Relaxed structures from a DFT study of interstitial H near the interface of Al2O3 on GaN(0001)

They can include metastable forms and reference structures, such as a clean host or a free molecule. Learned potentials proposed many of the starting structures, and made any amorphous part.

A periodic cell (Al52Ga75H5N75O79, charge -1), relaxed in HSE06:
286
Lattice="11.4785 0 0 -0.4415 11.47 0 -0.3313 -0.3754 23.6772" pbc="T T T"
N 0.8 10.089 0.031
N 8.753 2.458 0.135
N 2.538 4.005 0.069
N 10.97 4.787 0.132
N 7.879 5.501 0.07
N 6.547 0.176 0.243
N 0.345 1.69 0.199
N 4.748 6.274 0.192
N 6.974 8.559 0.163
N 3.911 9.376 0.184
N 1.693 7.067 0.261
N 10.055 7.834 0.297
N 9.165 10.891 0.282
Ga 5.168 1.489 0.67
Ga 2.168 2.199 0.695
Ga 7.365 3.743 0.684
Ga 2.553 10.636 0.725
Ga 10.487 3.014 0.777
Ga 4.319 4.476 0.752
Ga 1.24 5.245 0.798
Ga 9.592 6.006 0.809
Ga 6.563 6.754 0.772
Ga 3.489 7.587 0.821
Ga 0.35 8.362 0.831
Ga 5.675 9.829 0.824
Ga 10.975 11.337 0.792
Ga 8.31 0.73 0.855
Ga 8.693 9.086 0.883
N 5.19 1.445 2.668
N 2.119 2.206 2.672
N 10.51 2.976 2.73
N 7.402 3.731 2.688
N 4.31 4.494 2.72
N 1.236 5.266 2.745
N 6.536 6.79 2.739
N 2.545 10.629 2.702
N 10.96 11.377 2.74
N 8.295 0.693 2.784
N 9.623 6.018 2.763
N 3.441 7.57 2.762
N 0.36 8.334 2.771
N 8.73 9.093 2.81
N 5.653 9.857 2.766
Ga 3.437 0.939 3.339
Ga 5.644 3.219 3.333
Ga 6.512 0.187 3.367
Ga 0.361 1.698 3.357
Ga 8.733 2.487 3.372
Ga 2.554 3.979 3.362
Ga 10.951 4.753 3.39
Ga 7.847 5.503 3.362
Ga 4.767 6.278 3.357
Ga 1.679 7.048 3.394
Ga 10.065 7.807 3.392
Ga 6.962 8.571 3.404
Ga 3.872 9.364 3.37
Ga 0.803 10.116 3.399
Ga 9.187 10.884 3.398
N 6.52 0.181 5.319
N 3.425 0.936 5.302
N 0.35 1.691 5.317
N 8.743 2.47 5.33
N 5.644 3.225 5.296
N 2.541 3.983 5.322
N 10.947 4.749 5.345
N 7.851 5.518 5.317
N 4.76 6.291 5.314
N 1.666 7.042 5.345
N 10.066 7.808 5.344
N 6.969 8.587 5.349
N 3.868 9.357 5.324
N 0.787 10.105 5.346
N 9.188 10.879 5.347
Ga 5.187 1.448 5.946
Ga 4.315 4.501 5.927
Ga 11.393 -0.086 5.994
Ga 8.292 0.679 5.96
Ga 2.105 2.201 5.974
Ga 10.512 2.962 5.979
Ga 7.408 3.739 5.951
Ga 1.227 5.261 5.993
Ga 9.613 6.024 5.969
Ga 6.531 6.795 5.954
Ga 3.434 7.567 5.956
Ga 0.347 8.32 5.991
Ga 8.747 9.09 5.977
Ga 5.636 9.867 5.959
Ga 2.547 10.628 5.975
N -0.077 -0.098 7.949
N 8.294 0.664 7.911
N 5.173 1.449 7.891
N 2.092 2.2 7.934
N 10.518 2.95 7.938
N 7.412 3.74 7.9
N 4.308 4.513 7.871
N 9.606 6.021 7.918
N 6.536 6.811 7.898
N 3.426 7.572 7.906
N 0.347 8.31 7.944
N 8.762 9.085 7.927
N 5.63 9.874 7.905
N 2.532 10.625 7.923
N 1.216 5.26 7.964
Ga 6.51 0.196 8.546
Ga 8.735 2.45 8.533
Ga 5.63 3.236 8.499
Ga 2.568 3.978 8.548
Ga 4.766 6.298 8.502
Ga 6.976 8.612 8.525
Ga 3.863 9.361 8.548
Ga 3.418 0.931 8.577
Ga 0.345 1.667 8.632
Ga 10.901 4.747 8.582
Ga 7.841 5.53 8.561
Ga 1.677 7.055 8.585
Ga 10.065 7.787 8.594
Ga 0.788 10.081 8.615
Ga 9.192 10.872 8.582
N 5.622 3.26 10.421
N 4.777 6.315 10.426
N 6.484 0.239 10.484
N 3.39 0.929 10.526
N 8.734 2.452 10.464
N 2.593 3.976 10.508
N 7.81 5.537 10.519
N 10.068 7.753 10.545
N 6.983 8.66 10.456
N 3.848 9.374 10.488
N 9.211 10.873 10.528
N 0.334 1.632 10.626
N 10.868 4.742 10.551
N 1.699 7.029 10.568
N 0.798 10.016 10.575
Ga 7.387 3.72 11.036
Ga 1.214 5.217 11.011
Ga 5.15 1.514 11.137
Ga 10.461 2.928 11.147
Ga 4.369 4.554 11.088
Ga 6.506 6.869 11.092
Ga 3.492 7.587 11.111
Ga 8.764 9.098 11.118
Ga 5.63 9.918 11.074
Ga 8.273 0.668 11.16
Ga 2.113 2.212 11.204
Ga 2.53 10.618 11.204
Ga 9.529 6.023 11.286
Ga 0.337 8.236 11.265
Ga -0.519 11.262 11.3
H 8.297 0.619 12.695
O 7.298 3.379 12.845
O 1.063 5.034 12.835
O 4.823 1.889 12.909
O 4.736 4.755 12.947
O 6.56 7.371 12.857
O 3.901 7.511 12.907
O 9.042 8.929 12.941
O 5.343 10.007 12.884
O 1.81 2.469 13.036
O 10.359 3.011 13.073
O 9.035 6.132 13.133
O -0.264 10.685 13.088
O 2.532 10.867 13.079
O 0.229 7.852 13.164
Al 5.581 3.269 13.734
Al 8.1 7.644 13.72
Al 0.465 3.602 13.791
Al 8.673 2.907 13.895
Al 4.054 6.089 13.946
Al 5.307 8.396 13.87
Al 4.152 10.925 13.908
Al 0.832 6.379 13.95
Al 10.54 9.187 14.085
Al 1.098 11.135 14.315
Al 2.767 2.389 14.541
O 8.621 1.312 14.71
O 2.43 6.186 14.748
O -0.296 5.233 14.833
Al 9.338 5.735 14.912
O 6.948 8.605 14.885
O 4.183 9.454 14.926
O 5.484 0.488 15.017
O 4.105 3.491 15.01
O 5.06 6.858 15.148
O 9.68 7.628 15.101
O 0.368 0.788 15.155
O 2.988 0.753 15.226
O 6.69 2.965 15.163
O 8.985 4.014 15.185
O 0.687 9.633 15.248
O 9.417 10.251 15.212
Al 10.101 0.509 15.358
O 1.308 3.144 15.351
Al 6.995 1.169 15.574
O 7.553 5.966 15.576
Al 7.928 9.654 15.937
Al 7.451 4.239 16.252
Al 6.509 7.279 16.322
Al 4.45 0.879 16.507
Al 2.438 6.511 16.493
O 7.24 11.125 16.54
Al 0.575 1.967 16.632
Al -0.161 5.082 16.642
Al 4.01 9.257 16.619
Al 4.287 3.917 16.726
O 10.264 1.495 16.804
O 2.577 8.239 16.826
O 0.758 6.512 16.869
Al 0.97 9.105 16.906
O 9.734 5.851 16.977
Al 9.637 7.636 17.002
O 8.031 8.339 17.095
O 6.12 1.454 17.183
O 5.895 4.366 17.29
O 5.34 8.373 17.29
O 3.762 2.358 17.364
O 3.226 5.22 17.404
O 0.008 3.575 17.515
O 10.78 8.905 17.47
O 3.898 10.816 17.457
O 8.488 3.855 17.764
H 6.493 6.522 17.917
Al 9.515 2.474 18.033
Al 7.115 0.384 18.06
O 1.39 1.333 18.081
O 1.565 9.85 18.497
Al 9.045 5.388 18.708
O 8.47 1.186 18.757
Al 5.211 7.634 18.894
O 9.7 7.235 19.04
Al 3.439 2.373 19.109
Al 5.932 4.74 19.065
Al 1.506 -0.02 19.196
Al 10.243 9.28 19.154
O 5.876 10.832 19.245
Al 4.061 10.618 19.334
Al 0.315 3.456 19.369
O 2.166 3.666 19.384
Al 2.934 5.338 19.383
O 4.63 6.027 19.426
O 3.783 8.77 19.413
O 8.659 10.135 19.404
O -0.651 10.998 19.357
O 10.534 2.207 19.493
O 10.705 4.962 19.461
O 1.662 6.636 19.457
O 3.383 0.617 19.613
Al 1.98 8.434 19.65
Al 9.844 0.5 19.68
O 4.899 3.342 19.692
O 7.555 5.157 19.764
Al -0.194 6.668 19.831
Al 7.071 9.735 19.894
O 6.473 8.143 19.979
O 0.125 8.501 20.102
O 1.583 -0.278 21.143
O 0.54 3.614 21.31
O 3.044 5.156 21.319
O 3.973 10.618 21.312
O 9.325 0.64 21.424
O 6.747 2.096 21.39
O 3.436 2.307 21.503
O 2.05 8.643 21.473
Al 3.175 0.458 21.645
Al 5.287 2.998 21.565
O 8.975 3.853 21.622
O 5.812 4.799 21.631
O 10.788 6.314 21.575
Al 7.603 5.127 21.664
O 8.018 6.922 21.744
O 10.019 9.254 21.745
Al 0.485 9.586 21.743
O 7.222 9.786 21.667
Al 2.245 3.652 21.845
O 4.84 7.645 21.799
Al 8.362 2.139 21.923
Al 10.617 4.517 21.916
Al 6.627 8.078 21.883
Al 4.48 5.913 21.997
Al 3.677 8.999 21.991
Al 9.627 7.521 22.146
Al 8.765 10.478 22.134
H 6.258 -0.232 22.902
H -0.012 1.296 22.858
H 1.361 6.721 22.92
N 3.103 0.526 23.638
N 5.269 2.872 23.673

A periodic cell (Al104Ga150H9N150O158, charge +1), relaxed in HSE06:
571
Lattice="11.037 11.47 0 -11.92 11.47 0 -0.3313 -0.3754 23.6772" pbc="T T T"
N -3.611 5.505 0.047
N 0.804 10.09 0.034
N -8.493 12.37 0.001
N -4.044 16.972 0.036
N 2.528 4.014 0.087
N -0.52 4.796 0.133
N 6.986 8.553 0.147
N -3.179 13.922 0.128
N 8.306 13.931 0.115
N 2.084 15.473 0.068
N 0.367 21.594 0.14
N 0.339 1.701 0.215
N 4.755 6.28 0.16
N -4.527 8.557 0.152
N -7.602 9.364 0.162
N 3.923 9.365 0.174
N -5.387 11.643 0.238
N 6.11 11.643 0.229
N -0.101 13.155 0.201
N -0.958 16.236 0.172
N 4.309 17.738 0.192
N 1.688 7.069 0.254
N -1.433 7.84 0.286
N -2.318 10.892 0.279
N 9.177 10.888 0.272
N 1.241 18.535 0.274
N -1.852 19.307 0.285
Ga 2.557 10.626 0.738
Ga -6.754 12.964 0.69
Ga 4.728 12.956 0.675
Ga -9.759 13.679 0.724
Ga 1.723 13.662 0.704
Ga -4.561 15.212 0.682
Ga 6.919 15.215 0.68
Ga -1.003 3.024 0.782
Ga 4.315 4.482 0.752
Ga 1.228 5.253 0.811
Ga -1.899 6.014 0.808
Ga -4.917 6.753 0.783
Ga 3.484 7.58 0.817
Ga 0.343 8.361 0.831
Ga -5.828 9.827 0.814
Ga 5.682 9.829 0.822
Ga -8.905 10.648 0.795
Ga -0.506 11.333 0.801
Ga 7.869 12.201 0.846
Ga -1.446 14.458 0.802
Ga 3.872 15.935 0.754
Ga 0.798 16.707 0.822
Ga -2.336 17.477 0.814
Ga -5.359 18.221 0.771
Ga 3.042 19.047 0.833
Ga -2.798 9.088 0.879
Ga 8.703 9.087 0.886
Ga -3.623 12.192 0.858
Ga -0.089 19.831 0.871
Ga -0.961 22.839 0.852
N 2.113 2.209 2.689
N -0.977 2.981 2.731
N 4.309 4.498 2.713
N 1.228 5.269 2.749
N -4.947 6.79 2.738
N 6.534 6.791 2.727
N -8.929 10.631 2.741
N 2.546 10.624 2.701
N -0.523 11.375 2.74
N -6.734 12.92 2.674
N 4.748 12.915 2.663
N 1.674 13.674 2.673
N -1.418 14.44 2.74
N -4.522 15.205 2.677
N 6.957 15.203 2.678
N 3.865 15.961 2.715
N -1.866 6.022 2.756
N 3.439 7.568 2.752
N 0.353 8.334 2.765
N -2.758 9.095 2.801
N 8.73 9.096 2.806
N -5.838 9.856 2.754
N 5.655 9.857 2.756
N 10.951 11.387 2.776
N -3.634 12.162 2.781
N 7.852 12.164 2.773
N 0.792 16.735 2.756
N -2.304 17.492 2.757
N 2.996 19.039 2.765
N -0.085 19.806 2.792
Ga 2.995 12.407 3.34
Ga -6.279 14.694 3.337
Ga 5.201 14.688 3.335
Ga 0.353 1.713 3.381
Ga 2.551 3.986 3.368
Ga -0.537 4.758 3.394
Ga -3.636 5.503 3.366
Ga 4.764 6.279 3.358
Ga 1.673 7.051 3.394
Ga -1.422 7.809 3.39
Ga -4.524 8.574 3.404
Ga 6.96 8.572 3.405
Ga -7.605 9.358 3.392
Ga 3.874 9.361 3.369
Ga 0.8 10.113 3.398
Ga -2.299 10.884 3.398
Ga 9.175 10.889 3.416
Ga -5.414 11.655 3.37
Ga 6.071 11.658 3.365
Ga -8.484 12.419 3.363
Ga -0.083 13.165 3.365
Ga -3.197 13.954 3.377
Ga 8.285 13.958 3.377
Ga 2.111 15.445 3.37
Ga -0.976 16.221 3.393
Ga -4.078 16.973 3.365
Ga 4.323 17.744 3.362
Ga 1.236 18.515 3.409
Ga -1.861 19.278 3.406
Ga 0.357 21.591 3.423
N 0.345 1.698 5.332
N 2.538 3.986 5.324
N -0.539 4.751 5.346
N -3.632 5.517 5.317
N 4.758 6.291 5.309
N 1.662 7.044 5.34
N -1.419 7.809 5.339
N -4.515 8.59 5.345
N 6.965 8.589 5.346
N -7.613 9.357 5.336
N 3.868 9.357 5.319
N 0.785 10.105 5.34
N -2.296 10.881 5.343
N -5.405 11.652 5.318
N 6.077 11.653 5.314
N -8.498 12.411 5.316
N 2.984 12.406 5.299
N -0.093 13.162 5.319
N -3.184 13.941 5.328
N 8.296 13.941 5.333
N -6.279 14.696 5.295
N 5.202 14.695 5.295
N 2.099 15.453 5.325
N -0.978 16.221 5.342
N -4.073 16.988 5.313
N 4.316 17.761 5.314
N -1.86 19.28 5.349
N 9.18 10.883 5.358
N 1.222 18.513 5.351
N 0.341 21.579 5.36
Ga 4.313 4.501 5.928
Ga 3.43 7.568 5.948
Ga 4.745 12.918 5.947
Ga 3.875 15.97 5.929
Ga -0.091 -0.08 6.003
Ga 2.102 2.205 5.985
Ga -0.974 2.967 5.988
Ga 1.222 5.263 5.989
Ga -1.871 6.027 5.969
Ga -4.95 6.798 5.952
Ga 6.528 6.797 5.95
Ga -8.046 7.566 5.96
Ga 0.342 8.322 5.984
Ga -2.736 9.092 5.974
Ga 8.741 9.093 5.981
Ga -5.844 9.87 5.964
Ga 5.633 9.873 5.959
Ga -8.935 10.632 5.984
Ga 2.544 10.628 5.968
Ga -0.531 11.383 5.987
Ga -3.633 12.151 5.96
Ga 7.841 12.153 5.972
Ga -6.734 12.92 5.953
Ga 1.663 13.669 5.973
Ga -1.414 14.433 5.974
Ga -4.517 15.208 5.953
Ga 6.962 15.209 5.958
Ga 0.782 16.73 5.99
Ga -2.311 17.493 5.968
Ga -0.098 19.792 5.995
N 2.09 2.2 7.943
N -0.966 2.953 7.948
N -4.072 3.742 7.91
N 4.306 4.508 7.87
N -1.878 6.023 7.919
N -4.942 6.817 7.896
N 6.534 6.815 7.893
N -8.056 7.575 7.906
N 3.42 7.571 7.895
N 0.34 8.312 7.936
N -2.72 9.092 7.923
N 8.757 9.092 7.928
N -5.85 9.883 7.908
N 5.626 9.887 7.906
N -8.952 10.63 7.929
N 2.528 10.626 7.915
N -0.521 11.372 7.939
N -3.629 12.142 7.91
N 7.84 12.141 7.925
N -6.75 12.92 7.898
N 4.731 12.923 7.893
N 1.653 13.669 7.933
N -1.407 14.425 7.932
N -4.514 15.209 7.9
N 3.872 15.984 7.873
N -2.318 17.489 7.914
N -0.098 19.782 7.945
N -0.082 -0.094 7.956
N 1.21 5.26 7.959
N 0.771 16.731 7.958
Ga -2.747 2.454 8.544
Ga 2.563 3.979 8.542
Ga -6.713 6.304 8.491
Ga 4.76 6.297 8.482
Ga -4.505 8.619 8.518
Ga 6.968 8.619 8.513
Ga -7.619 9.367 8.54
Ga 3.858 9.36 8.531
Ga -5.408 11.674 8.55
Ga -3.187 13.925 8.535
Ga -6.292 14.703 8.505
Ga 5.186 14.703 8.51
Ga 2.128 15.451 8.532
Ga 0.343 1.669 8.636
Ga -0.581 4.751 8.58
Ga -3.643 5.533 8.56
Ga 1.669 7.056 8.568
Ga -1.419 7.791 8.582
Ga -10.694 10.084 8.615
Ga 0.784 10.083 8.603
Ga -2.289 10.881 8.572
Ga 9.186 10.881 8.581
Ga 6.058 11.676 8.568
Ga -8.503 12.402 8.587
Ga 2.981 12.396 8.569
Ga -0.103 13.138 8.608
Ga -1.019 16.218 8.573
Ga -4.083 16.997 8.551
Ga 1.232 18.525 8.576
Ga -1.861 19.257 8.578
N -6.703 6.329 10.414
N 4.77 6.312 10.404
N 6.972 8.67 10.444
N -6.299 14.72 10.433
N 5.177 14.723 10.444
N -2.746 2.457 10.481
N 2.587 3.975 10.502
N -3.677 5.54 10.525
N -1.417 7.759 10.537
N -4.496 8.674 10.451
N -7.631 9.384 10.478
N 3.843 9.367 10.469
N -2.266 10.89 10.518
N 9.206 10.887 10.528
N -5.427 11.723 10.493
N 6.02 11.73 10.526
N -8.529 12.395 10.543
N 2.955 12.387 10.524
N -3.182 13.933 10.471
N 2.158 15.449 10.491
N -1.047 16.216 10.549
N -4.114 17 10.51
N -1.861 19.222 10.527
N 0.337 1.632 10.635
N -0.613 4.748 10.556
N 1.686 7.029 10.55
N -10.685 10.015 10.578
N 0.794 10.02 10.567
N -0.112 13.106 10.597
N 1.254 18.496 10.562
Ga -4.093 3.723 11.042
Ga 1.214 5.219 10.999
Ga 6.501 6.866 11.047
Ga -4.537 15.188 11.046
Ga 0.778 16.682 10.998
Ga -1.011 2.932 11.141
Ga 4.364 4.552 11.063
Ga -4.977 6.883 11.078
Ga -7.992 7.599 11.081
Ga 3.478 7.579 11.072
Ga -2.71 9.117 11.089
Ga 8.76 9.106 11.075
Ga -5.854 9.935 11.061
Ga 5.612 9.923 11.064
Ga 1.668 13.675 11.137
Ga -1.448 14.402 11.132
Ga 3.929 16.038 11.067
Ga 2.115 2.214 11.205
Ga 0.332 8.24 11.244
Ga -8.951 10.612 11.212
Ga 2.532 10.604 11.192
Ga -3.639 12.149 11.165
Ga 7.827 12.144 11.174
Ga -6.772 12.979 11.155
Ga 4.67 13.006 11.188
Ga -0.114 19.7 11.241
Ga -1.954 6.03 11.269
Ga -11.998 11.262 11.299
Ga -0.515 11.274 11.281
Ga -2.393 17.491 11.257
H -3.583 12.123 12.707
H 7.862 12.097 12.714
O 1.098 5.047 12.835
O -4.913 7.425 12.841
O 6.558 7.358 12.814
O 0.669 16.46 12.833
O 3.852 7.481 12.877
O -7.591 7.554 12.885
O -2.407 8.984 12.923
O 5.281 9.981 12.875
O -6.163 10.058 12.872
O -4.612 14.822 12.867
O 6.865 14.839 12.866
O -7.186 16.206 12.918
O 4.353 16.296 12.909
O -2.868 20.414 12.901
O 1.84 2.48 13.046
O -7.098 13.323 12.95
O 4.23 13.511 12.975
O 1.411 13.858 12.972
O -1.086 3.023 13.079
O -2.46 6.163 13.133
O -0.254 10.727 13.085
O -8.951 10.824 13.098
O 2.546 10.824 13.07
O -1.499 14.467 13.082
O -2.894 17.596 13.116
O -0.238 19.285 13.138
O -0.702 22.141 13.095
O 0.224 7.868 13.158
Al -3.808 19.129 13.638
Al -3.35 7.701 13.658
Al -6.335 14.737 13.735
Al 5.18 14.834 13.749
Al 0.148 14.976 13.745
Al 0.508 3.606 13.78
Al 5.262 8.365 13.78
Al -6.195 8.458 13.806
Al -2.755 2.926 13.886
Al 4.004 6.045 13.908
Al 0.834 6.395 13.933
Al -7.333 10.992 13.934
Al -3.184 14.384 13.867
Al 3.624 17.588 13.899
Al 0.423 17.831 13.908
Al 4.127 10.871 13.972
Al -1.381 20.645 14.05
Al -0.909 9.223 14.062
Al -10.366 11.043 14.323
Al 1.132 11.146 14.28
Al 2.566 13.823 14.351
Al -9.113 13.844 14.545
O 8.238 12.822 14.736
O 2.016 17.672 14.732
O -0.293 5.257 14.825
O 2.413 6.199 14.776
O 6.912 8.634 14.792
O -3.25 12.831 14.77
Al -2.143 5.773 14.906
O -4.507 8.657 14.854
O -0.699 16.782 14.867
Al -2.541 17.219 14.881
O 5.072 6.838 15.032
O 4.225 9.398 14.986
O -7.224 9.491 14.967
O 5.126 11.941 14.97
O -6.364 11.96 15.044
O -7.824 15.03 14.999
O 3.735 15.077 14.988
O -6.417 6.916 15.09
O -1.826 7.653 15.107
O -2.978 15.535 15.14
O -2.378 19.097 15.078
O 0.441 0.723 15.192
O -2.497 4.053 15.175
O 0.714 9.645 15.225
O 9.408 10.247 15.17
O -2.015 10.289 15.22
O -8.843 12.192 15.213
O 2.675 12.183 15.158
O 0.019 12.267 15.178
O -5.285 14.461 15.223
O 6.25 14.463 15.21
O 0.208 20.979 15.233
Al 9.711 11.959 15.35
O 1.038 14.583 15.265
O 1.319 3.122 15.361
Al -1.734 12.017 15.361
Al -4.88 12.666 15.601
Al 6.599 12.667 15.564
O -3.962 5.971 15.651
O -4.384 17.46 15.747
Al 7.891 9.693 15.843
Al -3.491 9.663 15.932
Al -4.97 7.364 16.128
Al 6.445 7.353 16.098
Al -4.002 4.245 16.285
Al -4.479 15.716 16.254
Al 2.396 6.478 16.528
O 7.263 11.145 16.521
Al -7.402 12.323 16.512
Al 4.083 12.309 16.472
Al 2.103 18.001 16.465
Al 0.618 1.943 16.63
Al -0.19 5.043 16.625
O -4.213 11.103 16.558
Al 0.27 13.53 16.588
Al 4.033 9.147 16.674
Al -7.38 9.216 16.652
Al -7.578 15.423 16.72
Al 3.913 15.416 16.713
Al -0.52 16.697 16.656
O -1.144 1.413 16.833
O -1.531 13.04 16.786
O 0.381 18.198 16.84
Al 0.443 20.244 16.839
O -8.809 8.236 16.852
O 2.542 8.214 16.858
Al 0.972 9.149 16.886
O -1.765 5.84 16.957
O 0.74 6.434 16.958
Al -1.85 7.625 17.024
O 7.819 8.387 17.03
O -2.126 17.341 16.982
Al -2.532 19.08 16.962
O -3.493 8.301 17.078
O -5.75 12.926 17.224
O 5.709 12.924 17.182
O 5.263 8.017 17.345
O -8.098 13.834 17.293
O 3.38 13.824 17.268
O 3.244 5.214 17.421
O -6.128 8.116 17.369
O -0.7 8.918 17.44
O -6.003 15.969 17.374
O 5.491 15.985 17.355
O 2.795 16.678 17.399
O -1.3 20.269 17.404
O -0.059 3.527 17.507
O -7.496 10.779 17.5
O 3.993 10.756 17.45
O -0.241 15.162 17.453
O -3.406 15.276 17.715
O -2.964 3.823 17.768
Al -1.881 2.476 18.003
Al -2.414 13.888 17.996
Al -4.784 11.815 18.074
Al 6.716 11.862 18.051
O -10.395 12.862 18.101
O 1.072 12.916 18.14
O -10.057 9.763 18.457
O 1.567 9.886 18.471
Al -2.408 5.368 18.693
O -3.415 12.621 18.738
O 8.075 12.656 18.74
Al -2.9 16.747 18.658
O -2.855 18.58 18.921
O -1.768 7.239 18.998
Al -8.643 13.788 18.968
Al 2.86 13.784 18.951
Al -1.557 20.882 19.032
Al -6.425 7.711 19.071
Al 5.078 7.675 19.071
Al -1.196 9.318 19.124
O 5.933 10.809 19.235
Al -10.352 11.436 19.163
Al 1.103 11.474 19.207
Al -6.047 16.07 19.197
Al 5.481 16.119 19.174
O 2.123 3.683 19.343
Al 4.107 10.666 19.349
O -5.57 10.8 19.278
O -0.622 11.049 19.3
O -12.079 11.076 19.32
Al -0.096 14.95 19.304
H -3.706 18.859 19.301
Al 0.304 3.49 19.393
O -0.762 4.978 19.436
Al 2.933 5.322 19.377
O -6.783 6.026 19.391
O 4.664 6.007 19.438
O 3.766 8.828 19.426
O -2.783 10.128 19.387
O 8.739 10.1 19.383
Al -7.385 10.657 19.39
O -1.373 13.726 19.439
O 1.727 15.142 19.384
O -1.191 16.507 19.351
Al 2.592 16.737 19.386
O -0.914 2.216 19.509
O 1.694 6.659 19.473
O -7.778 8.822 19.473
O 1.343 18.053 19.514
Al 1.954 8.464 19.643
O -8.559 12.056 19.6
O 2.967 12.079 19.59
Al 1.434 19.896 19.617
O -3.926 5.212 19.705
Al -2.044 11.99 19.686
Al 9.431 12.01 19.69
O -7.133 14.729 19.689
O 4.356 14.788 19.659
O -4.396 16.549 19.732
Al -0.183 6.679 19.805
O -0.483 19.702 19.84
O 6.566 8.093 19.88
Al -4.355 9.697 19.887
Al 7.141 9.718 19.858
O -5.009 8.123 19.965
Al -0.41 17.962 19.968
O 0.13 8.519 20.076
O 1.152 11.201 21.133
O -10.361 11.243 21.186
O 0.538 3.647 21.315
O 3.053 5.137 21.303
O -7.542 10.623 21.338
O 4 10.634 21.315
O 6.298 13.584 21.337
O 0.097 15.129 21.275
O 2.65 16.586 21.316
O -9.579 8.692 21.433
O -2.583 12.117 21.412
O 8.886 12.103 21.415
O -5.185 13.573 21.359
O -0.699 6.329 21.548
O 2.06 8.669 21.462
O 5.378 16.257 21.546
O -2.509 3.869 21.593
O 7.304 9.732 21.623
O -8.521 13.759 21.564
O 2.983 13.752 21.552
Al -6.682 14.419 21.578
Al 4.805 14.433 21.561
O -2.933 15.306 21.603
O -6.115 16.241 21.559
O -1.101 17.717 21.603
Al -3.869 5.143 21.658
O -3.467 6.936 21.728
O -6.689 7.644 21.748
O 4.875 7.656 21.711
O -1.438 9.271 21.738
O -4.23 9.768 21.652
Al -8.766 11.948 21.711
Al 2.739 11.929 21.68
Al -4.311 16.57 21.659
O -3.844 18.385 21.692
O -1.767 20.745 21.747
Al 0.493 9.6 21.765
Al 1.806 15.105 21.847
Al 2.235 3.654 21.877
Al -0.868 4.536 21.93
Al -4.866 8.081 21.898
Al 6.676 8.06 21.904
Al -3.577 13.597 21.925
Al 7.906 13.619 21.909
Al 0.056 21.207 21.945
Al 4.487 5.905 21.975
Al -7.888 8.99 21.972
Al 3.687 9.013 21.996
Al -1.305 15.926 21.997
Al 4.053 17.365 22.018
Al -1.853 7.535 22.137
Al -2.7 10.482 22.138
Al 8.821 10.472 22.13
Al -2.227 18.989 22.141
H -0.015 1.3 22.874
H 1.351 6.715 22.914
H -5.682 11.242 22.897
H 5.809 11.244 22.887
H -0.462 12.758 22.86
H 0.898 18.183 22.935
N 2.661 11.982 23.652
N -6.657 14.342 23.662
N 4.825 14.34 23.654
